Relaxed structures from a DFT study of these cases:
- an O vacancy near the interface of amorphous Al2O3 on amorphous In3GaZn2O8
- an O vacancy with added 2 H near the interface of amorphous Al2O3 on amorphous In3GaZn2O8

They can include metastable forms and reference structures, such as a clean host or a free molecule. Learned potentials proposed many of the starting structures, and made any amorphous part.

A periodic cell (Al52Ga10H2In30O157Zn20, charge +2), relaxed in r2SCAN:
271
Lattice="11 0 0 0 11 0 0 0 26.1985" pbc="T T T"
O 0.337 10.078 0.22
O 7.545 9.488 0.257
In 8.24 3.533 0.411
In 2.56 3.764 0.64
O 5.543 7.169 0.605
Zn 6.934 0.247 0.819
Zn 3.601 0.353 0.778
O 9.232 5.198 1.011
Ga 5.735 5.286 1.039
In 3.478 7.472 1.102
In 9.401 9.124 1.086
O 5.991 3.213 1.159
O 1.329 7.745 1.168
O 3.859 5.233 1.418
In 0.095 6.05 1.424
Zn 0.052 2.463 1.628
O 9.188 2.257 1.725
O 3.277 9.688 1.742
O 3.302 2.057 1.917
Zn 1.342 9.723 1.96
O 1.044 4.014 2.283
O 5.848 0.134 2.445
O 9.446 7.514 2.426
O 0.865 0.819 2.553
O 8.855 10.537 2.583
Zn 8.458 5.755 2.704
In 5.337 2.146 2.796
O 6.525 5.65 2.756
O 3.959 7.279 3.172
Zn 4.122 5.204 3.405
Ga 10.335 0.132 3.488
Ga 2.339 1.556 3.462
Zn 8.875 2.758 3.54
O 0.568 6.548 3.647
O 0.245 9.471 3.641
In 4.295 9.482 3.564
O 7.168 1.989 3.951
O 9.44 4.537 4.019
Ga 10.192 7.774 4.135
In 7.269 10.721 4.145
O 4.697 3.542 4.223
O 6.159 8.951 4.212
O 3.529 0.38 4.286
In 0.64 4.47 4.326
Zn 2.322 7.15 4.279
In 6.404 6.916 4.549
O 10.051 1.522 4.617
O 2.654 5.319 4.822
O 1.765 2.592 4.881
O 8.533 7.158 5.032
O 2.974 8.725 5.236
Zn 1.205 9.508 5.357
In 6.328 2.893 5.631
O 8.814 10.181 5.602
O 6.839 5.01 5.668
O 10.841 8.148 5.93
Zn 4.302 0.5 6.044
O 6.332 0.508 5.998
In 8.948 5.053 6.046
In 3.169 3.869 6.112
O 0.09 4.846 6.342
O 5.243 7.029 6.326
In 9.144 1.069 6.463
Zn 1.196 1.577 6.495
O 4.525 2.376 6.615
O 8.161 2.991 6.757
In 8.839 8.44 6.853
O 1.313 10.656 6.855
Zn 0.388 6.596 7.049
In 3.886 8.287 7.143
Zn 5.883 5.513 7.295
O 10.662 1.802 7.592
O 2.119 2.889 7.708
O 9.358 6.482 7.663
O 4.289 10.336 7.662
O 1.791 7.782 7.888
O 4.183 4.752 8.045
In 6.409 10.797 8.016
O 7.202 8.812 8.119
Ga 0.937 9.495 8.193
O 8.316 0.618 8.377
In 4.002 2.606 8.664
In 7.777 2.804 8.845
O 10.181 9.244 8.822
O 5.92 1.769 8.949
O 6.838 4.849 8.917
In 0.376 3.065 9.009
Zn 8.635 5.647 9.237
O 4.346 8.057 9.314
O 9.474 3.897 9.673
Zn 2.319 7.521 9.811
O 1.793 9.707 9.843
In 3.908 10.178 9.872
O 3.152 1.178 10.011
In 4.865 5.275 9.966
In 6.573 8.258 10.042
In 9.269 0.086 10.113
Ga 10.149 8.1 10.336
O 6.007 10.307 10.253
O 1.76 3.757 10.415
O 8.511 7.219 10.445
O 10.783 1.447 10.469
O 0.538 6.961 10.589
Zn 1.363 0.402 10.697
O 4.58 3.334 10.743
Zn 5.983 1.715 10.938
O 7.967 1.701 10.871
O 3.196 6.272 11.094
O 6.009 6.491 11.199
Ga 2.911 2.598 11.376
O 9.841 9.548 11.539
In 9.37 2.929 11.745
In 1.355 5.371 11.769
O 3.72 9.595 12.011
Zn 7.876 6.333 12.127
O 2.019 1.282 12.342
H 3.851 4.389 12.32
In 4.468 7.535 12.273
O 10.857 4.084 12.481
O 7.964 4.464 12.585
O 6.264 8.64 12.579
O 5.334 1.309 12.708
Zn 5.543 10.418 12.705
O 3.077 4.036 12.787
Ga 9.913 8.928 13.3
O 9.981 1.527 13.413
O 8.676 7.524 13.508
In 2.456 9.501 13.649
Ga 0.806 1.427 13.683
O 0.637 8.352 13.662
O 1.139 5.627 14.016
O 3.406 7.566 13.993
H 5.19 3.641 14.25
Al 0.078 4.257 14.205
Ga 5.826 2.11 14.258
Al 7.96 4.252 14.308
In 7.103 8.532 14.512
O 7.588 2.553 14.609
Zn 3.569 4.236 14.604
O 1.276 10.928 14.614
O 1.088 2.914 14.74
O 6.371 10.482 14.652
O 9.377 9.891 14.828
Al 0.843 7.088 14.9
O 9.557 4.65 15.019
In 9.075 1.071 15.25
O 7.239 5.581 15.294
O 3.089 9.401 15.71
O 10.311 7.256 15.8
Al 3.657 7.64 15.84
O 4.037 5.731 15.853
O 5.64 7.646 15.888
O 5.222 1.553 15.965
Al 8.896 6.177 16.007
O 1.951 6.919 16.232
Al 6.133 0.042 16.292
Al 9.821 8.921 16.289
Al 1.841 10.512 16.308
O 3.01 3.527 16.368
Al 5.75 5.815 16.364
O 10.378 2.127 16.625
Al 1.217 2.642 16.566
O 8.155 8.164 16.559
O 7.825 0.351 16.809
Al 2.323 5.234 16.756
O 2.058 1.139 16.897
Al 4.535 2.828 17.04
O 0.645 4.354 16.992
O 0.293 9.718 16.952
O 5.731 4.141 17.177
Al 9.784 3.63 17.399
O 5.523 9.789 17.356
O 8.859 5.184 17.485
Al 6.551 8.212 17.464
O 8.045 2.878 17.813
O 6.582 6.371 17.939
O 3.877 7.733 17.854
Al 7.258 4.448 18.098
O 2.607 10.241 18.21
Al 4.112 9.39 18.345
Al 7.897 1.23 18.365
O 4.176 2.017 18.516
O 2.538 5.32 18.488
Al 0.839 9.623 18.697
Al 2.508 1.113 18.761
O 1.407 2.606 18.768
Al 2.726 6.984 18.98
O 6.439 0.602 19.152
O 10.185 3.516 19.182
Al 1.111 4.394 19.16
O 1.328 8.002 19.171
O 6.838 8.538 19.207
O 10.154 9.111 19.288
O 9.327 0.892 19.356
O 0.809 0.245 19.537
Al 10.868 1.874 19.547
O 0.02 5.767 19.454
Al 7.196 6.806 19.692
O 7.49 4.753 19.851
Al 10.652 7.452 19.926
Al 5.052 1.536 20.019
Al 9.415 5.056 19.984
O 8.907 6.825 20.033
O 4.53 9.363 20.129
Al 6.366 9.986 20.292
Al 9.462 10.367 20.275
O 3.314 0.876 20.449
O 3.423 6.8 20.579
O 1.826 4.329 20.924
O 5.912 6.396 20.859
O 5.907 2.838 20.979
O 7.953 10.234 21.068
O 0.433 1.934 21.267
Al 6.111 4.643 21.331
Al 4.824 7.769 21.324
O 5.554 0.364 21.395
Al 0.954 0.219 21.476
O 2.037 9.819 21.529
Al 3.768 10.452 21.515
O 0.127 7.441 21.638
O 9.824 4.65 21.651
Al 2.932 5.517 21.676
O 10.399 10.444 21.739
O 6.174 8.789 21.949
Al 1.351 3.112 22.119
O 4.349 4.581 22.211
Al 6.5 1.678 22.323
Al 1.671 8.179 22.4
Al 0.093 5.78 22.555
O 3.617 8.342 22.579
O 8.158 2.3 22.7
Al 7.539 9.593 22.665
O 7.163 4.869 22.827
O 1.877 6.337 22.824
O 2.744 2.433 23.019
Al 8.792 4.099 22.986
O 3.958 10.93 23.312
O 1.005 0.441 23.424
O 0.625 4.076 23.352
Al 10.431 10.027 23.439
Al 4.129 3.408 23.524
O 8.962 8.923 23.482
O 7.004 0.098 23.568
O 5.568 2.389 23.697
O 9.799 5.902 23.793
Al 2.632 0.879 23.894
O 0.719 8.829 23.869
O 4.978 6.468 24.027
Al 6.519 5.782 24.228
Al 4.113 7.933 24.213
Al 8.538 1.529 24.28
Al 9.218 7.398 24.434
Al 5.39 10.82 24.364
O 9.823 0.343 24.582
O 9.321 3.369 24.612
O 7.52 7.131 24.845
O 5.36 9.113 24.821
Al 0.045 3.878 24.982
O 3.993 3.402 25.306
O 2.787 8.057 25.349
Al 0.511 0.625 25.386
O 2.325 0.631 25.569
Al 5.67 2.598 25.6
O 6.559 4.619 25.568
Al 0.993 8.42 25.631
O 7.443 1.796 25.666
O 5.17 0.777 25.848
O 10.238 7.779 25.818
Al 6.521 8.228 25.831
O 0.445 2.356 25.872
O 1.002 4.979 25.978

A periodic cell (Al52Ga10H2In30O157Zn20, charge +3, net moment 1 μB), relaxed in r2SCAN:
271
Lattice="11 0 0 0 11 0 0 0 26.1985" pbc="T T T"
O 0.332 10.054 0.226
O 7.542 9.465 0.274
In 8.224 3.519 0.407
O 5.434 7.115 0.39
In 2.549 3.721 0.624
Zn 3.619 0.319 0.75
Zn 6.935 0.241 0.789
O 9.182 5.201 0.978
Ga 5.702 5.272 0.988
O 6.024 3.228 1.122
In 3.434 7.433 1.12
In 9.406 9.11 1.094
O 1.305 7.722 1.176
O 3.84 5.198 1.403
In 0.069 6.017 1.423
Zn 0.059 2.414 1.629
O 9.195 2.235 1.693
O 3.279 9.659 1.725
O 3.309 2.027 1.885
Zn 1.347 9.717 1.963
O 1.035 3.973 2.276
O 5.853 0.121 2.414
O 9.446 7.482 2.406
O 0.875 0.786 2.561
O 8.861 10.53 2.576
O 6.497 5.7 2.685
Zn 8.433 5.739 2.696
In 5.351 2.135 2.757
O 3.976 7.249 3.158
Ga 2.354 1.545 3.449
Zn 4.126 5.171 3.396
Ga 10.335 0.104 3.508
Zn 8.893 2.737 3.515
In 4.297 9.472 3.546
O 0.57 6.506 3.628
O 0.234 9.436 3.62
O 7.178 1.981 3.911
O 9.433 4.524 3.996
Ga 10.195 7.735 4.109
In 7.273 10.713 4.12
O 4.712 3.512 4.19
O 6.154 8.944 4.219
O 3.553 0.374 4.262
In 0.642 4.433 4.321
Zn 2.325 7.112 4.257
In 6.384 6.897 4.543
O 10.067 1.521 4.612
O 2.657 5.286 4.815
O 1.783 2.572 4.876
O 8.523 7.131 4.997
O 2.956 8.708 5.185
Zn 1.189 9.479 5.333
In 6.343 2.879 5.601
O 8.841 10.181 5.564
O 6.835 4.991 5.67
O 10.836 8.109 5.899
Zn 4.323 0.525 6.013
O 6.359 0.524 5.968
In 8.944 5.037 6.028
In 3.171 3.861 6.135
O 0.087 4.813 6.337
O 5.168 6.936 6.27
In 9.158 1.056 6.458
Zn 1.194 1.55 6.476
O 4.551 2.387 6.62
O 8.176 2.975 6.746
In 8.851 8.421 6.795
O 1.288 10.629 6.821
Zn 0.378 6.567 7.045
In 3.86 8.256 7.071
Zn 5.847 5.467 7.306
O 10.675 1.755 7.614
O 9.348 6.469 7.64
O 4.309 10.323 7.595
O 2.135 2.835 7.696
O 1.755 7.778 7.866
O 7.153 8.78 7.955
In 6.43 10.791 7.972
O 4.175 4.719 8.105
Ga 0.888 9.485 8.168
O 8.333 0.588 8.384
In 4.009 2.569 8.685
In 7.793 2.797 8.825
O 10.146 9.225 8.826
O 5.947 1.713 8.941
O 6.834 4.857 8.944
In 0.402 3.057 8.989
Zn 8.654 5.636 9.23
O 4.336 8.013 9.176
O 9.501 3.898 9.655
In 3.874 10.134 9.74
Zn 2.276 7.534 9.787
In 6.518 8.091 9.796
O 1.756 9.74 9.795
In 9.308 0.093 10.122
O 3.232 1.148 10.068
In 4.825 5.243 10.058
O 6.013 10.122 10.223
Ga 10.138 8.081 10.349
O 1.802 3.712 10.383
O 8.485 7.207 10.433
O 10.804 1.47 10.511
O 0.532 6.943 10.613
Zn 1.433 0.479 10.665
O 4.65 3.28 10.727
O 8.008 1.747 10.877
Zn 6.044 1.887 10.934
O 3.203 6.353 11.062
O 5.986 6.555 11.218
Ga 2.984 2.696 11.501
O 9.817 9.533 11.555
In 9.421 3.012 11.724
In 1.473 5.315 11.755
O 3.675 9.51 11.858
Zn 7.833 6.386 12.162
Zn 5.58 10.307 12.185
O 2.063 1.268 12.382
In 4.435 7.5 12.366
O 10.849 4.238 12.524
O 7.983 4.486 12.633
O 5.599 1.151 12.702
O 3.035 4.087 12.737
O 6.136 8.647 12.858
H 6.349 1.386 13.273
Ga 9.878 8.905 13.317
O 9.992 1.652 13.469
In 2.396 9.603 13.508
O 8.612 7.551 13.571
O 0.625 8.369 13.65
Ga 0.831 1.471 13.701
O 3.312 7.731 14.059
Al 0.064 4.298 14.254
O 1.235 5.597 14.267
Al 7.949 4.289 14.353
Zn 3.053 4.3 14.529
O 1.229 10.932 14.642
O 7.531 2.58 14.723
In 7.104 8.673 14.653
O 1.093 2.95 14.776
O 9.327 9.908 14.84
Ga 4.549 0.095 14.923
Al 0.877 7.164 14.944
O 9.548 4.64 15.108
O 6.313 10.543 15.16
In 9.18 1.111 15.313
H 6.778 2.446 15.324
O 7.216 5.607 15.322
O 3.309 9.681 15.723
O 3.974 5.802 15.836
O 10.31 7.324 15.795
Al 3.686 7.714 15.881
Al 8.858 6.295 16.035
O 5.61 7.684 15.952
O 5.105 1.463 16.158
Al 5.686 5.819 16.347
O 1.965 7.132 16.31
Al 9.805 8.972 16.332
Al 1.826 10.571 16.345
O 2.975 3.618 16.384
Al 1.258 2.711 16.637
O 8.14 8.164 16.62
O 10.451 2.192 16.679
Al 2.334 5.383 16.786
Al 6.297 0.26 16.922
O 8.104 0.366 16.937
O 2.107 1.191 16.901
O 0.666 4.454 17.034
O 0.311 9.74 16.971
Al 4.462 2.871 17.078
O 5.73 4.124 17.102
Al 9.853 3.794 17.32
O 8.899 5.338 17.523
Al 6.495 8.177 17.543
O 8.149 3.029 17.605
O 5.571 9.798 17.584
O 6.537 6.326 17.945
O 3.896 7.766 17.917
Al 7.276 4.522 18.022
O 2.59 10.252 18.207
Al 8.075 1.469 18.349
Al 4.095 9.41 18.448
O 2.568 5.39 18.526
O 6.385 1.087 18.637
O 4.038 2.196 18.612
Al 0.866 9.623 18.734
Al 2.5 1.151 18.809
O 1.388 2.645 18.758
O 10.165 3.555 19.145
Al 2.813 7.017 19.124
Al 1.14 4.439 19.159
O 1.381 8.019 19.272
O 6.807 8.42 19.282
O 10.175 9.121 19.289
O 0.791 0.284 19.526
O 9.297 0.974 19.488
Al 10.86 1.932 19.545
O 0.047 5.788 19.493
Al 7.202 6.72 19.724
O 7.509 4.717 19.805
Al 5.086 1.556 19.933
Al 9.434 5.055 19.972
Al 10.65 7.46 19.96
O 8.911 6.81 20.065
O 4.493 9.361 20.179
Al 9.427 10.362 20.268
O 3.368 0.79 20.446
Al 6.284 9.67 20.485
O 3.501 6.749 20.729
O 1.827 4.301 20.929
O 5.976 6.309 20.933
O 5.915 2.828 20.969
O 7.948 10.014 21.028
O 5.825 0.367 21.128
O 0.402 1.948 21.266
Al 6.156 4.571 21.322
Al 0.875 0.231 21.471
O 1.894 9.785 21.481
Al 3.625 10.28 21.488
O 9.835 4.635 21.645
Al 2.908 5.447 21.732
O 0.075 7.438 21.685
Al 4.897 7.448 21.808
O 10.317 10.48 21.759
Al 1.327 3.101 22.126
O 6.154 8.73 22.074
Al 6.571 1.636 22.241
O 4.346 4.535 22.274
Al 1.618 8.162 22.417
Al 0.065 5.768 22.561
O 3.529 8.466 22.617
O 8.193 2.304 22.689
Al 7.587 9.554 22.694
O 7.17 4.831 22.828
O 1.851 6.325 22.839
O 2.711 2.384 22.997
Al 8.819 4.115 23.006
O 4.013 10.96 23.183
O 0.992 0.411 23.394
O 0.622 4.07 23.363
O 7.038 0.078 23.511
Al 4.131 3.288 23.49
O 8.984 8.901 23.527
Al 10.432 10.023 23.45
O 5.567 2.262 23.649
O 5.051 6.718 23.584
Al 2.635 0.814 23.83
O 9.744 5.861 23.788
O 0.714 8.826 23.892
Al 6.471 5.815 24.142
Al 4.078 8.065 24.246
Al 8.577 1.547 24.269
Al 5.413 10.904 24.301
Al 9.196 7.362 24.453
O 9.84 0.342 24.599
O 9.346 3.341 24.629
O 7.47 7.14 24.807
O 5.338 9.197 24.838
Al 0.067 3.837 24.995
O 3.986 3.353 25.266
Al 0.539 0.587 25.386
O 2.764 8.005 25.362
O 2.358 0.517 25.505
O 6.43 4.636 25.466
O 7.443 1.799 25.629
Al 5.676 2.598 25.564
Al 0.969 8.393 25.646
O 5.181 0.787 25.833
O 10.224 7.74 25.825
Al 6.501 8.257 25.809
O 0.528 2.322 25.872
O 0.994 4.962 25.983

A periodic cell (Al52Ga10H2In30O157Zn20, charge +1, net moment 1 μB), relaxed in r2SCAN:
271
Lattice="11 0 0 0 11 0 0 0 26.1985" pbc="T T T"
O 7.554 9.49 0.233
O 0.353 10.077 0.2
In 8.234 3.538 0.421
In 2.565 3.744 0.645
O 5.541 7.167 0.602
Zn 3.628 0.34 0.783
Zn 6.978 0.255 0.828
O 9.235 5.2 0.999
Ga 5.731 5.28 1.042
O 5.993 3.198 1.149
In 3.47 7.459 1.1
In 9.406 9.12 1.078
O 1.322 7.739 1.156
O 3.857 5.221 1.413
In 0.101 6.032 1.43
Zn 0.049 2.437 1.629
O 9.183 2.249 1.716
O 3.276 9.673 1.732
O 3.294 2.042 1.911
Zn 1.341 9.728 1.957
O 1.042 3.989 2.276
O 5.846 0.124 2.417
O 9.437 7.506 2.403
O 0.856 0.801 2.557
O 8.84 10.544 2.554
O 6.524 5.633 2.747
Zn 8.454 5.75 2.704
In 5.331 2.132 2.789
O 3.94 7.256 3.166
Zn 4.107 5.184 3.414
Ga 10.312 0.115 3.496
Ga 2.332 1.55 3.467
Zn 8.862 2.739 3.54
O 0.551 6.518 3.621
O 0.22 9.451 3.615
In 4.275 9.459 3.568
O 7.155 1.974 3.944
O 9.425 4.52 4.007
Ga 10.176 7.747 4.115
In 7.246 10.709 4.14
O 4.687 3.521 4.211
O 6.143 8.93 4.21
O 3.531 0.371 4.268
In 0.624 4.439 4.323
Zn 2.301 7.123 4.274
O 10.043 1.516 4.616
In 6.381 6.888 4.56
O 2.631 5.293 4.82
O 1.757 2.577 4.892
O 8.516 7.13 5.002
O 2.933 8.716 5.206
Zn 1.167 9.497 5.34
In 6.298 2.877 5.628
O 8.815 10.175 5.566
O 6.816 4.992 5.69
O 10.823 8.114 5.901
Zn 4.273 0.505 6.039
O 6.306 0.506 5.987
In 8.925 5.02 6.044
In 3.129 3.882 6.166
O 0.07 4.821 6.33
O 5.147 6.944 6.284
In 9.131 1.05 6.467
Zn 1.166 1.568 6.506
O 4.493 2.375 6.628
O 8.135 2.965 6.752
In 8.831 8.421 6.818
O 1.255 10.637 6.84
Zn 0.352 6.564 7.056
In 3.831 8.245 7.107
Zn 5.834 5.484 7.321
O 10.634 1.798 7.604
O 4.26 10.307 7.632
O 2.085 2.865 7.736
O 9.322 6.455 7.651
O 1.741 7.752 7.874
O 7.123 8.781 7.979
In 6.377 10.791 8.004
O 4.143 4.718 8.097
Ga 0.874 9.46 8.169
O 8.285 0.593 8.384
In 3.967 2.577 8.694
In 7.739 2.782 8.838
O 10.119 9.193 8.792
O 5.882 1.727 8.986
O 6.792 4.839 8.952
In 0.354 3.038 9.05
Zn 8.617 5.614 9.24
O 4.285 7.985 9.243
O 9.44 3.869 9.679
Zn 2.278 7.483 9.808
In 6.512 8.116 9.845
O 1.732 9.694 9.807
In 3.84 10.133 9.795
O 3.146 1.152 10.045
In 4.799 5.25 10.046
In 9.217 0.06 10.144
O 5.965 10.142 10.246
Ga 10.115 8.065 10.324
O 8.473 7.188 10.438
O 10.736 1.429 10.486
O 1.763 3.719 10.46
O 0.507 6.923 10.59
Zn 1.337 0.399 10.666
O 4.557 3.316 10.807
O 7.911 1.697 10.891
Zn 5.965 1.904 11.004
O 3.164 6.256 11.137
O 5.979 6.529 11.222
Ga 2.923 2.595 11.464
O 9.831 9.509 11.54
In 9.309 2.932 11.752
In 1.347 5.344 11.794
O 3.647 9.521 11.925
Zn 7.826 6.362 12.166
O 1.985 1.208 12.346
In 4.447 7.514 12.32
Zn 5.533 10.372 12.274
O 10.8 4.076 12.477
O 7.915 4.468 12.618
O 5.314 1.206 12.693
O 6.162 8.674 12.785
O 2.853 3.814 13.017
Ga 9.902 8.893 13.298
O 9.911 1.46 13.392
Ga 0.717 1.352 13.633
H 2.17 3.415 13.616
O 8.627 7.539 13.556
In 2.457 9.535 13.628
O 0.633 8.376 13.682
O 1.039 5.638 14.013
O 3.343 7.581 14.009
H 5.417 3.525 14.195
Al 10.99 4.266 14.197
Ga 5.993 1.631 14.32
Al 7.861 4.208 14.335
Zn 4.026 4.255 14.502
O 7.608 2.488 14.642
In 7.126 8.713 14.581
O 1.256 10.927 14.633
O 1.014 2.885 14.666
O 9.368 9.875 14.836
O 6.549 10.765 14.82
Al 0.849 7.102 14.901
O 9.491 4.603 15.05
In 9.084 1.038 15.287
O 7.224 5.575 15.331
O 3.106 9.433 15.71
O 4.079 5.757 15.814
O 10.309 7.257 15.814
Al 3.662 7.67 15.828
O 5.655 7.698 15.909
Al 8.889 6.173 15.98
O 5.277 1.569 16.09
O 1.969 6.916 16.223
O 3.043 3.531 16.259
Al 9.832 8.925 16.305
Al 1.849 10.53 16.307
Al 5.763 5.864 16.387
Al 6.233 0.128 16.541
Al 1.236 2.649 16.486
O 10.401 2.131 16.619
O 8.156 8.222 16.584
Al 2.373 5.213 16.666
O 2.066 1.163 16.895
O 0.669 4.346 16.934
O 7.962 0.327 16.959
Al 4.534 2.88 17.041
O 0.304 9.73 16.961
O 5.723 4.194 17.224
Al 9.811 3.658 17.359
O 5.535 9.792 17.405
O 8.884 5.22 17.495
Al 6.567 8.23 17.488
O 8.065 2.916 17.804
O 3.876 7.743 17.843
O 6.606 6.406 17.957
Al 7.276 4.483 18.096
O 2.613 10.269 18.214
Al 4.099 9.393 18.347
Al 7.957 1.3 18.438
O 2.56 5.311 18.422
O 4.161 2.088 18.531
Al 0.851 9.65 18.702
Al 2.519 1.15 18.756
O 1.429 2.626 18.794
Al 2.717 6.972 18.939
O 6.435 0.656 19.102
Al 1.141 4.408 19.129
O 10.211 3.544 19.153
O 1.343 8.023 19.159
O 6.858 8.554 19.232
O 10.169 9.139 19.299
O 9.35 0.958 19.448
O 0.058 5.789 19.436
O 0.817 0.266 19.549
Al 10.9 1.913 19.564
Al 7.222 6.822 19.706
O 7.511 4.777 19.853
Al 10.674 7.473 19.915
Al 5.056 1.578 20.009
Al 9.446 5.073 19.955
O 8.937 6.841 20.026
O 4.532 9.376 20.127
Al 6.371 9.997 20.291
Al 9.483 10.394 20.292
O 3.327 0.898 20.444
O 3.432 6.803 20.542
O 1.844 4.348 20.911
O 5.928 6.413 20.863
O 5.932 2.856 20.977
O 7.96 10.256 21.061
O 0.452 1.952 21.285
Al 6.13 4.659 21.328
Al 4.824 7.784 21.302
O 5.573 0.386 21.363
Al 0.967 0.236 21.491
O 2.055 9.835 21.529
Al 3.78 10.48 21.5
O 9.848 4.661 21.627
O 0.143 7.457 21.628
Al 2.948 5.535 21.658
O 10.416 10.455 21.755
O 6.173 8.809 21.938
Al 1.376 3.137 22.115
O 4.363 4.596 22.197
Al 6.52 1.687 22.326
Al 1.685 8.191 22.395
Al 0.105 5.792 22.538
O 3.623 8.323 22.573
O 8.177 2.317 22.697
Al 7.54 9.608 22.656
O 7.179 4.884 22.825
O 1.887 6.344 22.81
O 2.766 2.453 23.015
Al 8.819 4.135 22.98
O 0.635 4.091 23.348
O 3.978 10.941 23.294
O 1.035 0.456 23.428
Al 10.431 10.023 23.446
O 6.995 0.103 23.547
Al 4.147 3.433 23.522
O 8.959 8.927 23.469
O 5.584 2.412 23.687
O 9.785 5.909 23.758
Al 2.663 0.899 23.894
O 0.729 8.836 23.861
O 4.975 6.448 24.037
Al 6.523 5.779 24.232
Al 4.115 7.917 24.209
Al 8.583 1.574 24.281
Al 9.212 7.401 24.422
Al 5.4 10.809 24.361
O 9.841 0.354 24.572
O 9.342 3.381 24.606
O 7.518 7.133 24.839
O 5.359 9.103 24.811
Al 0.067 3.87 24.983
O 4.001 3.402 25.301
O 2.787 8.046 25.339
Al 0.541 0.62 25.374
O 2.355 0.635 25.566
Al 5.678 2.591 25.592
O 6.567 4.619 25.568
Al 0.996 8.417 25.626
O 7.461 1.8 25.651
O 5.183 0.776 25.832
O 10.238 7.786 25.793
Al 6.521 8.228 25.834
O 0.461 2.348 25.866
O 1.014 4.975 25.975
